Relaxed crystal structures

CuZnBeAlTe4 (I-4), relaxed in r2SCAN+rVV10:
{"group": "I-4", "cell": {"a": 5.94, "c": 11.812}, "sites": [["Zn", "2a", 0, 0, 0], ["Be", "2b", 0, 0, 0.5], ["Cu", "2c", 0, 0.5, 0.25], ["Al", "2d", 0, 0.5, 0.75], ["Te", "8g", 0.2587, 0.2679, 0.122]]}

ZnBe3Te4 (Pmn21), relaxed in r2SCAN+rVV10:
{"group": "Pmn2_1", "cell": {"a": 8.102, "b": 7.005, "c": 6.687}, "sites": [["Zn", "2a", 0, 0.835, 0], ["Be", "2a", 0, 0.173, 0.4975], ["Be", "4b", 0.2507, 0.3352, -0.0029], ["Te", "2a", 0, 0.8385, 0.3916], ["Te", "2a", 0, 0.1859, 0.8642], ["Te", "4b", 0.2384, 0.3406, 0.3641]]}

ZnBe3Te4 (P3m1), relaxed in r2SCAN+rVV10:
{"group": "P3m1", "cell": {"a": 4.05, "c": 13.416}, "sites": [["Zn", "1b", "1/3", "2/3", 0], ["Te", "1b", "1/3", "2/3", 0.1945], ["Be", "1c", "2/3", "1/3", 0.2539], ["Te", "1c", "2/3", "1/3", 0.4369], ["Be", "1b", "1/3", "2/3", 0.4973], ["Te", "1b", "1/3", "2/3", 0.68], ["Be", "1c", "2/3", "1/3", 0.7397], ["Te", "1c", "2/3", "1/3", 0.9214]]}

ZnBe3Te4 (P3m1), relaxed in r2SCAN+rVV10:
{"group": "P3m1", "cell": {"a": 4.05, "c": 26.842}, "sites": [["Zn", "1b", "1/3", "2/3", 0], ["Te", "1b", "1/3", "2/3", 0.0969], ["Zn", "1c", "2/3", "1/3", 0.136], ["Te", "1c", "2/3", "1/3", 0.2333], ["Be", "1b", "1/3", "2/3", 0.2629], ["Te", "1b", "1/3", "2/3", 0.3544], ["Be", "1c", "2/3", "1/3", 0.3845], ["Te", "1c", "2/3", "1/3", 0.4759], ["Be", "1b", "1/3", "2/3", 0.506], ["Te", "1b", "1/3", "2/3", 0.5974], ["Be", "1c", "2/3", "1/3", 0.6275], ["Te", "1c", "2/3", "1/3", 0.7188], ["Be", "1b", "1/3", "2/3", 0.7489], ["Te", "1b", "1/3", "2/3", 0.8403], ["Be", "1c", "2/3", "1/3", 0.8701], ["Te", "1c", "2/3", "1/3", 0.961]]}

ZnBe3Te4 (P3m1), relaxed in r2SCAN+rVV10:
{"group": "P3m1", "cell": {"a": 4.05, "c": 40.272}, "sites": [["Zn", "1b", "1/3", "2/3", 0], ["Te", "1b", "1/3", "2/3", 0.0646], ["Zn", "1c", "2/3", "1/3", 0.0905], ["Te", "1c", "2/3", "1/3", 0.1551], ["Zn", "1b", "1/3", "2/3", 0.1811], ["Te", "1b", "1/3", "2/3", 0.246], ["Be", "1c", "2/3", "1/3", 0.2658], ["Te", "1c", "2/3", "1/3", 0.3268], ["Be", "1b", "1/3", "2/3", 0.3468], ["Te", "1b", "1/3", "2/3", 0.4077], ["Be", "1c", "2/3", "1/3", 0.4278], ["Te", "1c", "2/3", "1/3", 0.4887], ["Be", "1b", "1/3", "2/3", 0.5088], ["Te", "1b", "1/3", "2/3", 0.5697], ["Be", "1c", "2/3", "1/3", 0.5898], ["Te", "1c", "2/3", "1/3", 0.6507], ["Be", "1b", "1/3", "2/3", 0.6708], ["Te", "1b", "1/3", "2/3", 0.7317], ["Be", "1c", "2/3", "1/3", 0.7517], ["Te", "1c", "2/3", "1/3", 0.8126], ["Be", "1b", "1/3", "2/3", 0.8327], ["Te", "1b", "1/3", "2/3", 0.8936], ["Be", "1c", "2/3", "1/3", 0.9134], ["Te", "1c", "2/3", "1/3", 0.974]]}
